Relaxed point defects in CdSnAsP (I212121)

Each is one defect in a periodic cell, named by the atoms that it adds and removes. Nearby atoms may have rearranged, and its site needn't be the most stable one. Unless it was free, the lattice is the bulk crystal's, which may come from another functional.

One Cd vacancy (As16Cd15P16Sn16), relaxed in r2SCAN+rVV10:
63
Lattice="0 12.0791 0 0 -6.0395 11.7803 11.9332 6.0395 0" pbc="T T T"
P 4.478 5.975 0.012
P 7.488 9.13 0.006
P 4.445 12.014 0.006
P 7.454 15.169 0.013
P 1.331 2.992 0.205
P 10.601 6.074 0.203
Sn 2.955 4.494 1.422
Sn 8.979 4.572 1.421
Cd 0 7.552 1.369
Cd 5.979 7.564 1.383
Cd 5.955 13.579 1.383
Sn 9.045 10.505 1.497
Sn 2.889 10.638 1.497
As 1.301 0.259 2.7
As 10.634 8.805 2.7
As 1.476 6.018 2.949
As 4.453 9.093 2.927
As 7.48 12.05 2.927
As 10.457 15.125 2.948
As 4.475 3.019 2.966
As 7.459 6.046 2.966
Cd 0.081 -1.385 4.397
Sn 2.916 1.46 4.384
Sn 2.97 7.558 4.422
Sn 9.017 7.605 4.384
Cd 11.851 10.45 4.398
Sn 8.963 13.586 4.421
Cd 5.967 4.532 4.526
Cd 5.966 10.572 4.515
P 1.471 9.03 5.843
P 10.462 12.114 5.844
P 4.463 0.07 5.88
P 7.469 2.946 5.893
P 1.48 2.951 5.875
P 4.465 6.119 5.893
P 10.453 6.113 5.875
P 7.469 8.995 5.881
Cd 2.983 -1.521 7.259
Cd 2.955 4.537 7.257
Cd 8.977 4.527 7.257
Sn 0 7.552 7.314
Cd 8.951 10.585 7.258
Sn 0 1.512 7.354
Sn 5.971 1.506 7.351
Sn 5.963 7.559 7.351
As 1.507 -0.012 8.849
As 4.462 3.031 8.833
As 7.471 6.035 8.834
As 10.427 9.077 8.849
As 7.5 0.019 8.873
As 10.439 3.01 8.852
As 1.494 6.055 8.852
As 4.432 9.045 8.873
Sn 5.966 -1.507 10.332
Sn 0.051 -1.559 10.387
Cd 2.982 1.517 10.421
Sn 5.966 4.533 10.353
Cd 8.951 7.55 10.42
Sn 11.881 10.624 10.387
Cd 9.054 1.462 10.516
Cd 2.877 7.603 10.517
P 1.487 3.104 11.772
P 10.445 5.962 11.771

One interstitial H atom (As12Cd12HP12Sn12, charge +1), relaxed in r2SCAN+rVV10:
49
Lattice="-2.9833 -9.0593 -5.8901 2.9833 -9.0593 5.8901 -11.9332 0 0" pbc="T T T"
Cd -2.97 -7.61 -4.533
Cd -8.909 -7.493 -4.517
Sn -11.937 -10.566 -4.427
Sn -5.971 -10.555 -4.411
As -4.438 -6.026 -2.984
As -4.469 -12.072 -2.94
As -10.418 -12.044 -2.933
As -1.492 -9.056 -2.935
As -7.472 -9.034 -2.937
As -10.428 -6.021 -2.946
Sn -12.047 -13.443 -1.496
Sn -11.932 -7.527 -1.457
Sn -5.953 -7.518 -1.476
Sn -5.961 -13.579 -1.442
Cd -3.034 -10.527 -1.363
Cd -2.986 -4.558 -1.352
Cd -8.956 -4.508 -1.367
Cd -8.956 -10.521 -1.346
H -9.648 -15.227 -0.874
P -4.454 -14.983 0.004
P -7.454 -12.124 -0.02
P -1.534 -12.063 0.032
P -10.432 -8.93 0.008
P -4.485 -8.934 0.007
P -7.445 -6.082 -0.025
P -1.477 -6.105 0.004
P -4.439 -2.966 0.028
P -10.44 -2.923 0
P -1.516 -0.064 0.007
P -10.586 -14.796 0.113
P -7.355 -0.13 0.075
Cd -5.945 -10.564 1.338
Cd 0.016 -10.511 1.365
Sn -8.949 -7.472 1.439
Cd -5.989 -4.515 1.362
Cd -0.003 -4.508 1.358
Sn -8.9 -13.47 1.532
Sn -2.983 -13.55 1.469
Sn -2.964 -7.53 1.452
As -7.539 -9.103 2.889
As -4.489 -6.017 2.941
As -4.485 -12.05 2.96
As 1.44 -12.044 2.975
As -1.478 -9.039 2.963
As 1.46 -6.013 2.954
Cd -5.638 -7.993 4.198
Sn -8.984 -10.564 4.472
Sn -2.921 -10.609 4.45
Cd -0.011 -7.531 4.539

One interstitial H atom (As12Cd12HP12Sn12, charge -1), loosely relaxed in r2SCAN+rVV10:
49
Lattice="-2.9833 -9.0593 -5.8901 2.9833 -9.0593 5.8901 -11.9332 0 0" pbc="T T T"
Cd -9.032 -7.577 -4.597
Cd -3.012 -7.54 -4.555
Sn -11.966 -10.522 -4.463
Sn -5.835 -10.581 -4.35
As -10.482 -12.055 -2.966
As -7.46 -9.045 -3.013
As -10.433 -6.016 -2.977
As -4.514 -6.028 -2.994
As -1.531 -9.033 -2.941
As -4.336 -12.043 -2.805
Sn -11.971 -13.566 -1.464
Sn -5.952 -13.598 -1.462
Sn -11.901 -7.556 -1.48
Sn -5.986 -7.532 -1.478
Cd -2.883 -4.599 -1.53
Cd -8.906 -10.589 -1.432
Cd -8.94 -4.455 -1.449
Cd -2.917 -10.508 -1.238
P -10.403 -9.005 -0.058
P -7.494 -0.124 -0.059
P -10.475 -14.994 -0.014
P -4.485 -15.039 -0.003
P -7.457 -12.163 -0.034
P -4.504 -8.932 0.007
P -7.511 -6.102 -0.048
P -1.451 -6.135 -0.043
P -10.461 -2.933 -0.013
P -1.512 -0.07 -0.035
P -1.47 -12.16 0.06
P -3.98 -3.499 0.486
Cd -5.983 -10.569 1.34
Sn -8.963 -13.573 1.421
Cd -0.036 -10.457 1.36
Sn -8.978 -7.542 1.426
Cd -0.03 -4.507 1.358
H -3.141 -4.284 1.352
Sn -3.063 -13.548 1.462
Sn -2.983 -7.519 1.45
Cd -6.065 -4.634 1.457
As -10.457 -12.021 2.871
As -4.464 -11.968 2.941
As -1.581 -9.065 2.942
As -7.471 -9.05 2.915
As 1.457 -6.033 2.929
As -4.506 -6.109 3.028
Sn -8.959 -10.563 4.419
Cd -0.059 -7.573 4.462
Sn -2.794 -10.735 4.629
Cd -6.024 -7.595 4.578

One interstitial Cu atom (As12Cd12CuP12Sn12, charge -1), loosely relaxed in r2SCAN+rVV10:
49
Lattice="-2.9833 -9.0593 -5.8901 2.9833 -9.0593 5.8901 -11.9332 0 0" pbc="T T T"
P -10.361 -9.211 -5.786
Cd -2.853 -7.628 -4.709
Cd -8.899 -7.519 -4.475
Sn -11.927 -10.666 -4.422
Sn -5.96 -10.576 -4.445
As -4.39 -6.118 -3.123
As -4.475 -12.112 -2.977
As -13.414 -9.086 -2.979
As -10.533 -6.083 -2.994
As -7.511 -9.148 -2.943
As -10.459 -12.134 -2.842
Sn -5.985 -7.524 -1.617
Sn -5.988 -13.588 -1.461
Cd -9.055 -4.556 -1.455
Sn -12.23 -13.507 -1.436
Cd -3.052 -10.533 -1.409
Sn -11.886 -7.648 -1.395
Cd -3.055 -4.629 -1.429
Cd -9.13 -10.458 -1.223
P -10.472 -14.95 -0.186
P -7.395 -6.036 -0.239
P -7.523 -12.162 -0.06
P -4.554 -8.948 -0.072
P -1.539 -6.166 -0.066
P -4.423 -2.932 -0.06
P -1.504 -0.123 -0.051
P -4.48 -14.969 0.031
P -10.48 -3.019 0.022
P -1.549 -11.974 0.095
P -10.256 -8.677 0.198
Cd -5.891 -4.546 1.201
Cd -5.965 -10.621 1.268
Cd 0.162 -10.4 1.281
Cd -0.059 -4.625 1.339
Sn -9.003 -13.614 1.39
Sn -3.018 -7.587 1.396
Sn -2.969 -13.546 1.473
Sn -8.336 -6.978 1.972
As 1.379 -12.151 2.88
As -4.53 -12.083 2.93
As -7.515 -9.286 2.926
As -1.525 -9.089 2.918
As -4.481 -6.113 2.986
As 1.323 -6.096 2.983
Cu -6.818 -5.586 3.51
Sn -9.025 -10.72 4.42
Sn -3.005 -10.599 4.411
Cd -5.956 -7.917 4.519
Cd -0.121 -7.601 4.574

One interstitial Cu atom (As32Cd32CuP32Sn32, charge +1), relaxed in r2SCAN+rVV10:
129
Lattice="-11.9332 0 11.7803 11.9332 0 11.7803 0 12.0791 11.7803" pbc="T T T"
As 1.488 0.002 2.94
Sn 2.985 1.516 4.427
Sn -2.958 1.559 4.478
Cd 0.001 4.533 4.518
P -1.475 0.082 5.901
P 4.482 0.08 5.876
P 1.49 2.947 5.884
Sn 0.022 1.515 7.363
As 7.503 0.031 8.79
As -1.5 3.018 8.834
As 4.474 3.013 8.832
As 1.5 6.043 8.832
Sn -5.963 4.519 10.311
Sn -0.005 4.538 10.316
Cd -8.943 1.51 10.404
Cd -2.987 1.51 10.403
Cd 2.974 1.546 10.412
Cd 8.964 1.527 10.396
Cd -3.002 7.552 10.438
Cd 2.989 7.55 10.402
P -4.474 3.094 11.773
P 1.481 3.108 11.788
P 7.47 3.1 11.755
P -1.495 5.966 11.788
P 4.478 5.964 11.769
P 1.507 9.14 11.771
Cd -5.963 1.504 13.128
Cd -0.02 1.513 13.12
Cd 5.993 1.538 13.129
Cd 0.034 7.533 13.12
Sn -2.984 4.524 13.231
Sn 2.995 4.528 13.228
Sn -2.843 10.602 13.239
As 1.45 0.012 14.725
As 7.521 -0.001 14.707
As -7.44 3.017 14.714
As -1.482 3.021 14.718
As 4.49 2.998 14.707
As 10.463 3.018 14.71
As -4.478 6.046 14.719
As 1.495 6.028 14.719
As 7.448 6.04 14.713
As -1.429 9.034 14.734
As 4.495 9.056 14.715
Sn -2.983 1.508 16.202
Sn 2.986 1.501 16.204
Sn 8.953 7.545 16.205
Sn -2.98 7.555 16.209
Sn 2.989 7.55 16.201
Cd -5.972 4.535 16.285
Cd 0.001 4.529 16.289
Cd 5.97 4.521 16.274
Sn -8.976 7.522 16.256
Cd -5.968 10.565 16.262
Cd 0.017 10.584 16.308
Cd 5.968 10.568 16.289
P 4.495 0.069 17.639
P -4.474 2.957 17.646
P 4.478 6.099 17.642
P -4.489 8.989 17.643
P -1.485 0.078 17.656
P 1.493 2.94 17.652
P 7.446 2.966 17.686
P -7.45 6.105 17.68
P -1.487 6.116 17.656
P 10.443 6.114 17.666
P 1.493 8.979 17.66
P 7.454 8.978 17.656
Cd -8.956 4.523 19.035
Cd -2.98 4.531 19.013
Cd 2.989 4.521 19.01
Cd 8.956 4.543 19.043
Cd -2.993 10.57 19.007
Cd 2.98 10.578 19.002
Sn -5.964 1.527 19.095
Sn 0.007 1.506 19.114
Sn 5.969 1.5 19.124
Sn 0.001 7.548 19.115
Sn 5.969 7.527 19.094
Sn 11.909 7.546 19.145
Sn -5.964 7.555 19.124
As 1.528 0.004 20.587
As -1.494 3.024 20.594
As 4.464 3.016 20.601
As -4.456 6.04 20.598
As 1.502 6.028 20.591
As 7.468 6.056 20.624
As 4.438 9.021 20.572
As -7.468 9.061 20.607
As -1.52 9.053 20.587
As 10.41 9.072 20.64
As -4.457 12.075 20.607
As 1.524 12.066 20.631
Sn 5.965 10.572 21.958
Sn -5.963 4.539 22.09
Sn 0.003 4.528 22.094
Sn -11.897 10.572 22.079
Sn -5.964 10.57 22.097
Sn -0.03 10.566 22.079
Cd -2.988 7.549 22.181
Cd 2.97 7.528 22.176
P 1.509 3.108 23.547
P -1.505 5.952 23.542
P 4.467 5.956 23.535
P -4.471 9.135 23.549
P 1.446 9.097 23.515
P -1.503 11.998 23.549
P 10.492 12.039 23.517
P 7.433 9.23 23.605
P 4.466 11.935 23.558
P -7.458 12.004 23.551
Cu 5.978 10.664 24.818
Cd 0.037 1.524 24.914
Cd -5.962 7.549 24.906
Cd -0.028 7.53 24.913
Cd 5.952 7.498 24.919
Sn -2.984 4.527 25.013
Sn 2.99 4.531 25.018
Sn 2.869 10.529 25.006
Sn -8.941 10.571 25.015
Sn -2.987 10.565 25.012
As 1.478 6.044 26.495
As 4.434 9.047 26.475
As -1.482 9.054 26.495
As -4.487 12.078 26.497
Cd -0.012 10.557 28.077
P 1.47 8.985 29.467
Cd -2.969 10.556 30.779
Cd 3.002 10.566 30.787

One interstitial F atom (As32Cd32FP32Sn32, charge -1), relaxed in r2SCAN+rVV10:
129
Lattice="-11.9332 0 11.7803 11.9332 0 11.7803 0 12.0791 11.7803" pbc="T T T"
Sn 2.983 1.511 4.429
Cd 0.001 4.528 4.518
P -1.491 0.089 5.892
P 4.479 0.083 5.89
P 1.492 2.945 5.89
Sn -0.006 1.516 7.347
As 1.503 0 8.827
As -1.5 3.025 8.835
As 4.466 3.026 8.833
As 1.492 6.045 8.837
Sn -5.966 4.52 10.313
Sn -0.005 4.529 10.335
Sn 5.962 4.531 10.336
Cd -8.985 1.464 10.376
Cd -2.985 1.512 10.406
Cd 2.976 1.518 10.404
Cd 8.934 1.546 10.395
Cd 2.997 7.545 10.404
Cd -2.957 7.598 10.41
Sn -0.123 10.466 10.439
P 10.436 0.031 11.781
P -4.473 3.095 11.781
P 1.498 3.095 11.781
P 7.445 3.097 11.791
P -1.495 5.946 11.777
P 4.466 5.958 11.786
P 1.558 9.122 11.798
F -1.493 9.153 11.777
Cd -5.959 1.514 13.139
Cd 0.004 1.508 13.139
Cd -0.021 7.582 13.139
Sn -2.868 10.471 13.133
Cd 6.003 1.463 13.167
Sn -2.976 4.529 13.231
Sn 8.952 4.52 13.243
Sn 2.989 4.515 13.254
As -4.483 0.004 14.732
As -7.44 3.025 14.727
As -1.473 3.024 14.723
As 4.502 2.994 14.723
As 10.447 3.019 14.743
As -4.473 6.049 14.723
As 1.481 6.034 14.721
As 7.443 6.033 14.722
As 4.495 9.056 14.733
As 1.486 12.075 14.722
As -1.461 9.051 14.813
Sn -2.974 1.522 16.214
Sn 2.988 1.504 16.224
Sn 8.923 1.479 16.19
Sn 2.985 7.535 16.212
Sn 8.944 7.543 16.213
Sn -8.943 7.556 16.208
Sn -2.981 7.555 16.241
Cd -5.958 4.544 16.296
Cd 0.016 4.526 16.308
Cd 5.965 4.518 16.302
Cd -5.938 10.6 16.281
Cd 0.012 10.58 16.333
Cd 5.963 10.571 16.302
P -1.488 0.091 17.667
P 4.475 0.059 17.674
P -4.481 2.946 17.669
P 1.486 2.927 17.681
P 7.456 2.93 17.667
P -7.455 6.119 17.67
P -1.485 6.107 17.679
P 4.479 6.106 17.674
P 10.439 6.104 17.66
P -4.491 8.984 17.678
P 1.502 8.972 17.677
P 7.44 8.972 17.661
Cd -8.955 4.54 19.034
Cd -2.98 4.527 19.029
Cd 2.987 4.514 19.031
Cd 8.936 4.526 19.029
Cd -2.98 10.568 19.02
Cd 2.989 10.568 19.024
Sn -5.961 1.508 19.135
Sn 5.961 1.503 19.124
Sn 0.006 7.541 19.132
Sn 5.969 7.535 19.136
Sn -5.969 7.554 19.134
Sn 0.024 1.475 19.16
As 10.417 9.057 20.518
As -1.493 3.023 20.6
As 4.455 3 20.622
As -4.467 6.033 20.616
As 1.51 6.031 20.619
As 7.479 6.04 20.627
As -7.471 9.066 20.611
As -1.501 9.058 20.613
As 4.46 9.06 20.607
As -4.461 12.075 20.611
As 7.467 12.07 20.621
Sn -0.001 4.522 22.105
Sn -5.967 10.572 22.107
Sn 0.002 10.569 22.103
Sn 5.938 10.575 22.116
Cd -2.984 7.545 22.187
Cd 2.988 7.549 22.188
P 1.511 3.095 23.548
P 7.393 9.128 23.544
P -1.497 5.957 23.561
P 4.474 5.957 23.553
P -4.471 9.134 23.561
P 1.496 9.135 23.561
P -7.449 12.018 23.56
P -1.496 12 23.56
P 4.453 12.022 23.562
Cd 0.017 1.543 24.933
Cd -5.969 7.546 24.919
Cd 0.002 7.543 24.919
Cd 5.952 7.543 24.921
Sn 2.989 4.527 25.01
Sn -8.926 10.569 25.013
Sn -2.984 10.567 25.025
Sn 2.985 10.571 25.023
As 1.487 6.036 26.504
As -1.477 9.055 26.509
As 4.497 9.067 26.511
As 7.512 12.009 26.454
As 1.479 12.078 26.512
Cd -0.002 10.569 28.092
P 1.503 8.982 29.443
Cd -2.997 10.581 30.771
Cd 2.953 10.594 30.837
Sn 0 7.549 30.88
As 1.434 12.001 32.452

One interstitial Li atom (As32Cd32LiP32Sn32, charge +1), relaxed in r2SCAN+rVV10:
129
Lattice="-11.9332 0 11.7803 11.9332 0 11.7803 0 12.0791 11.7803" pbc="T T T"
As 1.487 0 2.946
Sn 2.985 1.51 4.437
Sn -2.949 1.552 4.487
Cd 0 4.527 4.524
P -1.477 0.071 5.906
P 4.481 0.075 5.886
P 1.49 2.944 5.891
Sn -5.966 1.505 7.36
Sn 0.016 1.513 7.365
As 7.489 0.017 8.811
As -1.503 3.015 8.84
As 4.467 3.01 8.841
As 1.505 6.039 8.84
Sn -5.963 4.523 10.321
Sn 0.001 4.527 10.323
Sn 5.965 4.533 10.32
Cd -8.943 1.509 10.411
Cd -2.988 1.509 10.412
Cd 2.985 1.517 10.421
Cd 8.958 1.523 10.4
Cd -2.983 7.538 10.421
Cd 2.989 7.548 10.413
P -4.474 3.094 11.78
P 1.493 3.095 11.787
P 7.47 3.101 11.767
P -1.49 5.96 11.788
P 4.476 5.963 11.779
P 1.505 9.137 11.78
Cd -5.964 1.505 13.135
Cd -0.022 1.519 13.128
Cd 5.988 1.55 13.147
Cd 0.028 7.533 13.128
Sn -8.945 4.524 13.243
Sn -2.984 4.524 13.237
Sn 2.989 4.529 13.235
Sn -2.872 10.585 13.235
As -4.489 -0.001 14.724
As 1.446 0.015 14.735
As 7.513 0.009 14.738
As -7.443 3.013 14.724
As -1.485 3.022 14.727
As 4.485 3.014 14.726
As 10.461 3.014 14.714
As -4.481 6.038 14.729
As 1.49 6.032 14.727
As 7.446 6.042 14.722
As -1.442 9.038 14.735
As 4.492 9.056 14.724
Sn -2.986 1.507 16.211
Sn 2.982 1.508 16.215
Sn -2.982 7.55 16.216
Sn 2.988 7.548 16.211
Sn 8.951 7.545 16.216
Cd -5.97 4.525 16.294
Cd -0.001 4.53 16.296
Cd 5.969 4.531 16.29
Sn -8.985 7.504 16.267
Cd -5.973 10.566 16.328
Cd 0.017 10.577 16.307
Cd 5.967 10.568 16.296
P -1.489 0.079 17.668
P 4.48 0.08 17.668
P 1.489 2.944 17.664
P -4.475 2.95 17.662
P 7.445 2.955 17.685
P -7.446 6.102 17.686
P -1.488 6.116 17.665
P 4.478 6.106 17.661
P 10.444 6.111 17.671
P -4.482 8.979 17.668
P 1.492 8.979 17.668
P 7.455 8.981 17.665
Cd -8.954 4.519 19.043
Cd -2.982 4.531 19.021
Cd 2.985 4.526 19.021
Cd 8.956 4.534 19.041
Cd -2.993 10.569 19.026
Cd 2.979 10.574 19.015
Sn -5.967 1.519 19.112
Sn 0.003 1.508 19.124
Sn 0 7.549 19.124
Sn 5.971 7.535 19.111
Sn 11.919 7.541 19.145
Sn -5.966 7.551 19.14
As 1.518 0.005 20.604
As -1.498 3.025 20.604
As 4.461 3.022 20.613
As -4.459 6.035 20.612
As 1.5 6.032 20.605
As 7.469 6.044 20.622
As 4.448 9.036 20.591
As -7.47 9.061 20.619
As -1.517 9.052 20.602
As 10.421 9.066 20.63
As -4.462 12.074 20.619
As 1.515 12.068 20.629
Sn 5.968 10.566 22.015
Sn 0.001 4.528 22.103
Sn -11.905 10.565 22.09
Sn -5.967 10.568 22.109
Sn -0.028 10.57 22.089
Cd -2.989 7.549 22.19
Cd 2.977 7.533 22.181
P 4.465 5.956 23.549
P 1.459 9.108 23.527
P 10.476 12.028 23.529
P 1.504 3.102 23.555
P -1.502 5.956 23.554
P -4.472 9.133 23.559
P 7.457 9.175 23.58
P -7.46 12.004 23.56
P -1.503 11.999 23.56
P 4.48 11.96 23.579
Cd 0.03 1.515 24.918
Cd -0.026 7.542 24.917
Cd 5.957 7.501 24.926
Cd -5.965 7.551 24.915
Sn -2.985 4.532 25.022
Sn 2.876 10.547 25.014
Sn -8.941 10.569 25.021
Sn -2.99 10.566 25.02
Li 5.969 10.573 25.102
As 1.473 6.04 26.495
As 4.422 9.041 26.514
As -1.485 9.056 26.505
Cd -0.017 10.559 28.087
P 1.477 8.986 29.467
Cd -2.975 10.56 30.794
Cd 2.993 10.567 30.808

One interstitial Na atom (As32Cd32NaP32Sn32, charge +1), relaxed in r2SCAN+rVV10:
129
Lattice="-11.9332 0 11.7803 11.9332 0 11.7803 0 12.0791 11.7803" pbc="T T T"
As 1.493 0.004 2.949
Sn -2.985 1.5 4.447
Sn 2.982 1.507 4.454
Cd -0.006 4.518 4.523
P -1.482 0.07 5.892
P 4.48 0.065 5.893
P 1.485 2.941 5.897
Sn -5.962 1.498 7.349
Sn 0 1.503 7.358
Sn 5.945 1.484 7.38
Sn -0.04 7.519 7.387
As -1.503 3.015 8.84
As 4.453 3.022 8.84
As 1.509 6.03 8.84
Sn -5.964 4.513 10.329
Sn 0.011 4.51 10.329
Sn 5.965 4.524 10.329
Sn 0.004 10.555 10.335
Cd -8.919 1.466 10.375
Cd -2.979 1.5 10.41
Cd 2.981 1.501 10.417
Cd 8.94 1.506 10.419
Cd -2.956 7.503 10.389
Cd 2.984 7.542 10.417
P -4.471 3.081 11.783
P 1.5 3.085 11.79
P 7.458 3.091 11.781
P -1.48 5.948 11.788
P 4.472 5.957 11.783
P 1.502 9.13 11.787
Cd 0.005 1.497 13.141
Cd 5.969 1.506 13.141
Cd 0.014 7.538 13.14
Cd -5.968 1.513 13.154
Sn -2.968 4.501 13.23
Sn 2.988 4.523 13.244
Sn 8.945 4.521 13.242
Sn -2.955 10.59 13.259
As -7.463 3.037 14.73
As -1.468 3.011 14.735
As 4.489 3.01 14.727
As 10.445 3.012 14.732
Na -7.308 6.037 14.725
As -4.45 6.033 14.735
As 1.486 6.035 14.729
As 7.443 6.033 14.725
As -1.464 9.052 14.725
As 4.49 9.052 14.727
Sn -2.961 1.477 16.205
Sn 2.987 1.501 16.215
Sn 2.989 7.544 16.218
Sn 8.943 7.542 16.216
Sn -2.966 7.567 16.237
Cd 0.011 4.53 16.304
Cd 5.966 4.522 16.3
Cd -5.972 10.55 16.284
Cd 0.011 10.571 16.306
Cd 5.967 10.558 16.303
Cd -5.821 4.403 16.438
P -7.464 6.13 17.646
P -1.487 0.062 17.679
P 4.487 0.067 17.66
P 1.492 2.936 17.668
P 7.45 2.935 17.67
P -1.473 6.12 17.673
P 4.481 6.108 17.671
P 10.437 6.103 17.669
P -4.478 8.989 17.675
P 1.496 8.981 17.67
P 7.452 8.974 17.673
P -4.396 2.866 17.762
Cd -8.945 4.528 19.02
Cd 2.984 4.524 19.021
Cd 8.947 4.512 19.028
Cd -2.977 10.571 19.032
Cd 2.983 10.561 19.036
Sn 0.003 1.507 19.122
Cd -2.955 4.562 19.056
Sn 5.966 7.54 19.131
Sn -5.965 7.553 19.131
Sn 0.013 7.558 19.137
As -1.517 3.002 20.608
As 4.464 3.017 20.609
As -4.471 6.041 20.62
As 1.512 6.033 20.617
As 7.464 6.022 20.616
As 4.457 9.043 20.622
As -7.471 9.052 20.623
As -1.504 9.057 20.617
As 10.416 9.062 20.626
As -4.46 12.072 20.618
As 1.506 12.072 20.62
As 7.47 12.071 20.618
Sn -0.036 4.541 22.07
Sn -5.961 10.566 22.108
Sn -0.003 10.566 22.106
Sn 5.947 10.582 22.086
Cd 2.988 7.536 22.209
Cd -2.983 7.551 22.193
P 1.419 3.01 23.475
P 7.55 9.205 23.476
P 4.469 5.937 23.593
P -1.5 5.957 23.563
P -4.475 9.128 23.562
P 1.489 9.125 23.558
P -7.451 11.999 23.571
P -1.494 11.998 23.565
P 4.475 11.997 23.569
P 10.443 12.003 23.554
Cd 6.128 7.657 24.789
Cd -0.027 1.481 24.948
Sn 2.859 4.408 24.918
Cd -5.967 7.543 24.919
Cd -0.004 7.543 24.917
Sn -8.943 10.565 25.024
Sn -2.988 10.564 25.015
Sn 2.98 10.555 25.008
As 1.482 6.03 26.506
As -1.489 9.046 26.5
As 4.467 9.022 26.506
As -4.491 12.071 26.509
As 1.491 12.065 26.505
As 7.445 12.075 26.509
Sn 2.855 7.652 28.097
Cd -0.033 10.584 28.051
P 1.407 9.05 29.535
Cd -2.993 10.559 30.804
Cd 3.011 10.591 30.834
As 1.488 12.066 32.394

One interstitial Al atom (AlAs12Cd12P12Sn12, charge +3), relaxed in r2SCAN+rVV10:
49
Lattice="-2.9833 -9.0593 -5.8901 2.9833 -9.0593 5.8901 -11.9332 0 0" pbc="T T T"
Cd -8.982 -7.54 -4.553
Cd -2.966 -7.544 -4.541
Sn -5.999 -10.551 -4.438
Sn -11.979 -10.508 -4.356
As -7.541 -9.085 -2.969
As -4.444 -6.013 -2.971
As -10.478 -12.053 -2.915
As -4.541 -12.079 -2.926
As -1.607 -9.041 -2.87
As -10.391 -6.063 -2.894
Sn -5.985 -7.555 -1.62
Sn -11.974 -7.527 -1.471
Sn -11.957 -13.563 -1.419
Sn -5.98 -13.545 -1.356
Cd -3.019 -4.491 -1.36
Cd -8.994 -10.56 -1.346
Cd -3.036 -10.645 -1.329
Cd -8.98 -4.514 -1.299
P -10.449 -14.984 0.024
P -4.498 -15.024 0.02
P -7.547 -12.168 0.003
P -1.527 -12.155 0.048
P -10.553 -9.021 -0.036
P -1.449 -6.021 -0.038
P -4.486 -2.881 -0.041
P -1.489 -0.064 0.03
P -7.522 -0.049 0.023
P -4.573 -8.835 0.148
P -7.409 -6.276 0.127
P -10.416 -2.928 0.081
Cd -6.003 -10.75 1.409
Cd -0.029 -10.598 1.384
Cd -0.004 -4.485 1.408
Cd -5.964 -4.357 1.37
Sn -8.94 -13.613 1.529
Sn -3.011 -13.591 1.472
Sn -9.215 -7.58 1.47
Sn -2.766 -7.495 1.457
Al -6.002 -7.56 1.595
As -7.56 -9.064 2.882
As -4.437 -6.029 2.862
As -4.485 -12.118 3.019
As 1.487 -12.063 2.951
As -1.451 -9.083 2.996
As 1.407 -5.998 3.017
Sn -8.992 -10.647 4.55
Sn -3.041 -10.517 4.455
Cd -0.02 -7.56 4.58
Cd -6.021 -7.53 4.595

One interstitial Al atom (AlAs12Cd12P12Sn12, charge +1), loosely relaxed in r2SCAN+rVV10:
49
Lattice="-2.9833 -9.0593 -5.8901 2.9833 -9.0593 5.8901 -11.9332 0 0" pbc="T T T"
Cd -2.947 -7.549 -4.583
Sn -11.945 -10.502 -4.473
Cd -9.018 -7.563 -4.54
Sn -5.916 -10.479 -4.445
As -10.465 -12.042 -2.974
As -7.486 -9.053 -2.976
As -1.511 -9.034 -2.952
As -4.489 -6.092 -3.015
As -4.466 -12.116 -2.929
As -10.445 -6.047 -2.935
Cd -2.937 -4.573 -1.612
Sn -11.945 -13.57 -1.49
Sn -5.979 -7.551 -1.484
Cd -8.878 -10.644 -1.411
Sn -11.908 -7.58 -1.431
Cd -8.915 -4.528 -1.43
Sn -5.951 -13.628 -1.282
Cd -2.909 -10.562 -1.345
P -4.529 -9.051 -0.064
P -10.363 -9.034 -0.071
P -10.393 -2.918 -0.057
P -10.453 -14.972 -0.025
P -7.455 -12.175 0.049
P -1.485 -12.169 -0.004
P -7.479 -6.139 -0.036
P -1.562 -6.066 0.031
P -4.433 -15.071 0.059
P -4.278 -3.147 0.119
Cd 0.018 -10.537 1.27
Cd 0.176 -4.522 1.331
Cd -5.96 -10.585 1.394
Sn -2.975 -7.74 1.411
Sn -8.952 -7.582 1.419
Cd -6.089 -4.577 1.394
Sn -8.956 -13.607 1.469
Sn -2.99 -13.557 1.474
Al -2.918 -4.601 1.482
As -10.436 -12.024 2.868
As -7.445 -9.055 2.92
As -1.449 -9.122 2.928
As -10.431 -6.075 2.936
As -4.416 -6.088 2.949
As -4.445 -12.032 2.962
Sn -8.937 -10.571 4.407
Sn -2.908 -10.606 4.54
Cd -0.026 -7.558 4.482
Cd -6.056 -7.556 4.559
P -4.51 -9.101 5.847
P 1.522 -9.108 5.835

One interstitial Al atom (AlAs12Cd12P12Sn12, charge -1), loosely relaxed in r2SCAN+rVV10:
49
Lattice="-2.9833 -9.0593 -5.8901 2.9833 -9.0593 5.8901 -11.9332 0 0" pbc="T T T"
Sn -5.719 -10.227 -4.664
Sn -11.925 -10.579 -4.529
Cd -2.9 -7.588 -4.505
Cd -9.118 -7.699 -4.272
As -4.608 -11.913 -3.006
As -13.367 -9.12 -2.991
As -10.453 -12.016 -2.899
As -7.384 -9.148 -2.945
As -4.37 -6.106 -2.875
As -10.648 -6.2 -2.809
Sn -11.962 -13.614 -1.515
Sn -5.957 -7.597 -1.454
Cd -8.962 -4.668 -1.529
Cd -8.586 -10.848 -1.353
Cd -2.925 -10.573 -1.401
Cd -3.101 -4.382 -1.416
Sn -5.584 -13.754 -1.087
Sn -12.119 -7.678 -1.125
P -10.217 -9.193 -0.199
P -10.349 -2.948 -0.176
P -7.497 -6.185 -0.054
P -10.483 -14.963 0.029
P -1.536 -12.24 -0.031
P -4.465 -9.042 -0.017
P -7.328 -12.394 0.17
P -4.484 -2.892 0.215
P -4.34 -15.439 0.333
P -1.832 -5.765 0.333
Cd 0.103 -10.622 1.179
Cd -5.922 -10.636 1.377
Sn -8.986 -7.667 1.358
Cd -6.219 -4.614 1.439
Cd 0.07 -4.269 1.357
Sn -2.907 -13.735 1.494
Sn -3.101 -7.589 1.526
Sn -8.984 -13.638 1.573
Al -3.145 -4.35 1.696
As -1.436 -9.13 2.813
As -10.45 -5.983 2.756
As -4.402 -12.154 2.938
As -7.351 -9.006 2.869
As 1.467 -12.018 2.971
As -4.439 -5.949 3.118
Sn -8.862 -10.506 4.35
Cd -0.055 -7.446 4.295
Sn -2.926 -10.597 4.423
Cd -6.052 -7.529 4.624
P 1.659 -8.835 5.566
P -4.449 -9.135 5.84
